Relaxed surfaces of InHgLiZnSe2S2 (P1)

Miller indices refer to the conventional cell with roughly a = 5.8 Å, b = 5.8 Å, c = 11.2 Å, alpha = 90.0°, beta = 90.0°, gamma = 90.0°. A slab's termination, or an adsorbate's site, needn't be the most stable one. Unless it was free, the lattice is the bulk crystal's, which may come from another functional.

A (012) slab (6 Hg, 6 In, 6 Li, 12 S, 12 Se and 6 Zn atoms), relaxed in r2SCAN+rVV10 with the first 16 atoms held:
48
Lattice="5.8236 0 0 0.1017 16.1851 0 0 0 24.694" pbc="T T F"
Li 5.897 12.251 11.223
S 1.56 14.14 11.223
Se 1.518 5.908 11.265
Hg 5.832 8.078 11.348
In 0.156 16.176 11.341
S 1.382 2.084 11.411
Zn 5.842 3.972 11.406
Se 1.564 10.224 11.445
Li 2.933 2.068 13.25
S 4.42 3.956 13.249
Se 4.48 11.91 13.291
In 3.016 5.993 13.368
S 4.344 8.085 13.437
Zn 2.981 9.973 13.432
Hg 2.97 14.08 13.374
Se 4.424 0.041 13.471
S 1.509 2.24 7.043
Se 1.879 14.313 7.095
S 1.452 6.303 7.194
Se 1.46 10.141 7.16
Li 0.36 0.168 7.382
In 0.436 4.226 7.814
Zn 0.354 8.155 7.848
Hg 0.275 12.573 7.875
Li 2.934 6.244 9.103
Hg 2.763 1.925 9.202
S 4.375 8.126 9.218
In 2.954 10.17 9.245
Se 4.519 16.075 9.207
Zn 2.894 14.197 9.271
Se 4.344 4.176 9.469
S 4.267 12.26 9.473
Se 1.424 1.704 15.242
S 1.523 9.945 15.251
Hg 0.029 3.95 15.417
Se 1.573 6.064 15.514
Li 5.809 8.081 15.477
In 0.088 11.988 15.477
S 1.497 14.052 15.476
Zn 5.893 15.845 15.498
In 3.383 1.787 16.828
Zn 3.437 5.866 17
Hg 3.394 9.769 16.964
Li 3.241 14.031 17.135
S 4.635 15.979 17.416
S 4.387 3.863 17.563
Se 4.592 11.989 17.644
Se 4.645 7.696 17.731

A (102) slab (6 Hg, 6 In, 6 Li, 12 S, 12 Se and 6 Zn atoms), relaxed in r2SCAN+rVV10 with the first 16 atoms held:
48
Lattice="5.8234 0 0 -0.0279 16.1325 0 0 0 24.7465" pbc="T T F"
Se 4.432 4.231 11.236
Hg 2.932 2.054 11.306
Li 2.747 6.115 11.332
S 4.289 12.244 11.278
Zn 2.994 14.179 11.33
S 4.353 16.07 11.345
In 2.909 10.19 11.373
Se 4.356 8.057 11.477
S 1.39 6.263 13.311
Hg 0.005 12.205 13.339
Se 1.505 14.382 13.269
Li 5.672 0.134 13.365
In 0.01 4.208 13.406
Zn 0.096 8.197 13.363
S 1.455 10.088 13.378
Se 1.458 2.075 13.51
Se 4.52 0.019 7.055
S 4.292 8.057 7.125
S 4.531 11.806 7.097
Se 4.557 3.97 7.18
Li 3.056 1.962 7.557
Zn 3.368 10.059 7.728
Hg 3.413 13.886 7.67
In 3.28 5.983 7.864
Zn 0.038 3.944 9.238
Hg 5.803 8.074 9.234
Se 1.495 10.209 9.203
Li 5.639 12.124 9.196
In 5.788 0.033 9.262
S 1.391 2.084 9.254
S 1.388 5.915 9.37
Se 1.432 14.046 9.445
S 4.237 0.296 15.262
Se 4.352 8.328 15.251
S 4.403 4.109 15.435
Li 2.767 10.294 15.441
Zn 2.929 2.273 15.515
Hg 2.772 6.074 15.523
Se 4.32 12.223 15.537
In 2.867 14.365 15.485
Hg 0.289 0.562 16.818
Zn 0.431 12.362 16.924
In 0.384 8.416 16.973
Li 0.232 4.224 17.21
S 1.397 14.323 17.442
S 1.5 10.469 17.499
Se 1.826 2.337 17.648
Se 1.516 6.338 17.801
